Relaxed surfaces of Ru (Fm-3m)

Miller indices refer to the conventional cell with roughly a = 3.8 Å. A slab's termination, or an adsorbate's site, needn't be the most stable one. Unless it was free, the lattice is the bulk crystal's, which may come from another functional.

A (111) slab (Ru7), relaxed in r2SCAN:
7
Lattice="2.6763 0 0 -1.3382 2.3178 0 0 0 27.5314" pbc="T T F"
Ru 0 0 7.284
Ru 0 1.545 9.363
Ru 1.338 0.773 11.586
Ru 0 0 13.766
Ru 0 1.545 15.946
Ru 1.338 0.773 18.168
Ru 0 0 20.247

A (331) slab (Ru18), relaxed in r2SCAN:
18
Lattice="2.6763 0 0 1.3382 5.833 0 0 0 29.1814" pbc="T T F"
Ru 2.677 0.038 7.345
Ru 1.338 2.1 8.163
Ru 2.677 4.306 8.903
Ru 2.677 0.63 9.783
Ru 1.338 2.766 10.696
Ru 2.676 4.9 11.555
Ru 2.676 1.232 12.425
Ru 1.339 3.38 13.281
Ru 2.677 5.525 14.143
Ru 2.676 1.843 15.038
Ru 1.338 3.988 15.901
Ru 1.338 0.303 16.756
Ru 2.677 2.468 17.627
Ru 1.339 4.602 18.485
Ru 1.338 0.905 19.399
Ru 2.676 3.062 20.278
Ru 1.338 5.268 21.018
Ru 1.338 1.497 21.836

A (110) slab (Ru12), relaxed in r2SCAN:
12
Lattice="2.6763 0 0 0 3.7849 0 0 0 29.1399" pbc="T T F"
Ru 0 0 7.358
Ru 1.338 1.892 8.483
Ru 0 0 9.899
Ru 1.338 1.892 11.228
Ru 0 0 12.561
Ru 1.338 1.892 13.892
Ru 0 0 15.248
Ru 1.338 1.892 16.579
Ru 0 0 17.912
Ru 1.338 1.892 19.241
Ru 0 0 20.657
Ru 1.338 1.892 21.782

A (211) slab (Ru40), relaxed in r2SCAN:
40
Lattice="2.6763 0 0 0 13.1114 0 0 0 29.8719" pbc="T T F"
Ru 0 13.061 7.348
Ru 1.338 4.327 8.113
Ru 1.338 10.983 8.066
Ru 0 2.211 8.786
Ru 0 8.742 8.847
Ru 1.338 6.562 9.515
Ru 1.338 13.1 9.504
Ru 0 4.367 10.275
Ru 0 10.914 10.296
Ru 1.338 8.745 11.043
Ru 1.338 2.179 11.055
Ru 0 6.549 11.81
Ru 0 0 11.878
Ru 1.338 4.369 12.644
Ru 1.338 10.922 12.615
Ru 0 2.193 13.386
Ru 0 8.734 13.399
Ru 1.338 0.006 14.158
Ru 1.338 6.554 14.151
Ru 0 4.378 14.923
Ru 0 10.919 14.949
Ru 1.338 2.179 15.714
Ru 1.338 8.742 15.721
Ru 0 6.562 16.473
Ru 0 13.103 16.486
Ru 1.338 10.928 17.228
Ru 1.338 4.375 17.257
Ru 0 2.186 17.994
Ru 0 8.748 18.062
Ru 1.338 0.006 18.817
Ru 1.338 6.552 18.829
Ru 0 4.383 19.576
Ru 0 10.929 19.597
Ru 1.338 2.196 20.367
Ru 1.338 8.735 20.357
Ru 0 6.554 21.025
Ru 0 13.086 21.085
Ru 1.338 4.314 21.806
Ru 1.338 10.97 21.758
Ru 0 2.236 22.524

A (111) slab (Ru4), relaxed in RPBE:
4
Lattice="2.7075 0 0 -1.3537 2.3448 0 0 0 21.052" pbc="T T F"
Ru 0 0 7.288
Ru 0 1.563 9.384
Ru 1.354 0.782 11.668
Ru 0 0 13.764

A (111) slab with CO added as an adsorbate (CORu16), relaxed in RPBE with the first 8 atoms held:
18
Lattice="5.415 0 0 -2.7075 4.6895 0 0 0 21.052" pbc="T T F"
Ru 0 0 6.038
Ru 2.707 0 6.038
Ru -1.354 2.345 6.038
Ru 1.354 2.345 6.038
Ru 0 1.563 8.134
Ru 2.707 1.563 8.134
Ru -1.354 3.908 8.134
Ru 1.354 3.908 8.134
Ru 1.353 0.738 10.416
Ru 4.062 0.781 10.421
Ru -0.038 3.148 10.416
Ru 2.746 3.148 10.416
Ru -1.354 2.348 12.499
Ru -2.704 4.688 12.498
Ru -0.004 4.689 12.499
Ru 1.355 2.345 12.714
C 1.354 2.346 14.598
O 1.353 2.345 15.763

A (111) slab with CO added as an adsorbate (CORu16), relaxed in RPBE with the first 8 atoms held:
18
Lattice="5.415 0 0 -2.7075 4.6895 0 0 0 21.052" pbc="T T F"
Ru 0 0 6.038
Ru 2.707 0 6.038
Ru -1.354 2.345 6.038
Ru 1.354 2.345 6.038
Ru 0 1.563 8.134
Ru 2.707 1.563 8.134
Ru -1.354 3.908 8.134
Ru 1.354 3.908 8.134
Ru 1.356 0.783 10.386
Ru 4.063 0.804 10.415
Ru -0.015 3.118 10.416
Ru 2.727 3.119 10.416
Ru -1.352 2.347 12.487
Ru 1.356 2.406 12.568
Ru 0.053 4.662 12.567
Ru 2.658 4.662 12.567
C 1.356 0.783 13.941
O 1.352 0.782 15.143
